Relaxed crystal structures

YCoCu (Imma), relaxed in r2SCAN:
{"group": "Imma", "cell": {"a": 5.018, "b": 5.135, "c": 7.499}, "sites": [["Y", "4e", 0, 0.25, 0.6206], ["Co", "4c", 0.25, 0.25, 0.25], ["Cu", "4a", 0, 0, 0]]}

Y3Co4 (C2/m), relaxed in r2SCAN:
{"group": "C2/m", "cell": {"a": 11.245, "b": 5.418, "c": 5.33, "beta": 122.07}, "sites": [["Y", "2c", 0, 0, 0.5], ["Y", "4i", 0.6412, 0, 0.3376], ["Co", "4e", 0.25, 0.25, 0], ["Co", "4i", 0.1162, 0, 0.1016]]}
